Relaxed surfaces of Na2AuAs (Cmcm)

Miller indices refer to the conventional cell with roughly a = 8.9 Å, b = 7.1 Å, c = 5.8 Å. A slab's termination, or an adsorbate's site, needn't be the most stable one. Unless it was free, the lattice is the bulk crystal's, which may come from another functional.

A (110) slab (6 As, 6 Au and 12 Na atoms), relaxed in r2SCAN:
24
Lattice="5.6477 0 0 0 5.7549 0 0 0 31.0976" pbc="T T F"
Na 0.203 4.316 7.73
As 3.078 4.316 8.442
Na 1.966 1.439 9.136
Au 4.416 2.893 10.065
Au 4.416 5.74 10.065
Na 1.568 4.316 10.99
As 0.122 1.439 11.584
Na 2.96 1.439 12.652
Na 4.756 4.316 12.931
As 1.954 4.316 13.961
Na 0.491 1.439 14.609
Au 3.258 0 15.549
Au 3.258 2.877 15.549
Na 0.376 4.316 16.489
As 4.561 1.439 17.137
Na 1.759 1.439 18.166
Na 3.555 4.316 18.446
As 0.745 4.316 19.514
Na 4.947 1.439 20.108
Au 2.099 0.015 21.032
Au 2.099 2.862 21.032
Na 4.549 4.316 21.962
As 3.437 1.439 22.656
Na 0.664 1.439 23.368

A (100) slab (6 As, 6 Au and 12 Na atoms), relaxed in r2SCAN:
24
Lattice="5.7549 0 0 0 7.0919 0 0 0 26.762" pbc="T T F"
Na 1.439 2.31 7.611
Na 4.316 4.782 7.611
As 4.316 2.055 8.927
As 1.439 5.036 8.927
Au 0 0 8.984
Au 2.877 0 8.984
Na 1.439 2.5 10.614
Na 4.316 4.592 10.614
Na 4.316 1.075 11.776
Na 1.439 6.016 11.776
As 1.439 1.487 13.381
Au 0 3.546 13.381
Au 2.877 3.546 13.381
As 4.316 5.605 13.381
Na 4.316 1.075 14.986
Na 1.439 6.016 14.986
Na 1.439 2.5 16.148
Na 4.316 4.592 16.148
Au 0 0 17.778
Au 2.877 0 17.778
As 4.316 2.055 17.835
As 1.439 5.036 17.835
Na 1.439 2.31 19.151
Na 4.316 4.782 19.151

A (310) slab (8 As, 8 Au and 16 Na atoms), relaxed in r2SCAN:
32
Lattice="5.7549 0 0 0 11.5103 0 0 0 24.516" pbc="T T F"
As 4.316 6.798 7.435
Na 4.316 2.456 7.657
Na 4.316 9.507 8.161
Au 2.888 4.966 8.341
Au 5.745 4.966 8.341
Na 1.439 7.491 8.536
Na 1.439 0.239 8.795
As 1.439 3.041 9.013
As 4.316 0.31 9.947
Na 4.316 6.951 10.4
Na 4.316 3.326 10.594
Au 0.006 9.93 10.817
Au 2.872 9.93 10.817
Na 1.439 5.044 11.203
Na 1.439 1.438 11.548
As 1.439 8.053 11.624
As 4.316 5.216 12.893
Na 4.316 0.321 12.968
Na 4.316 8.225 13.313
Au 2.883 3.34 13.699
Au 5.749 3.34 13.699
Na 1.439 9.943 13.922
Na 1.439 6.318 14.116
As 1.439 1.449 14.569
As 4.316 10.229 15.503
Na 4.316 1.52 15.721
Na 4.316 5.779 15.98
Au 0.01 8.304 16.176
Au 2.867 8.304 16.176
Na 1.439 3.763 16.355
Na 1.439 10.814 16.859
As 1.439 6.471 17.081
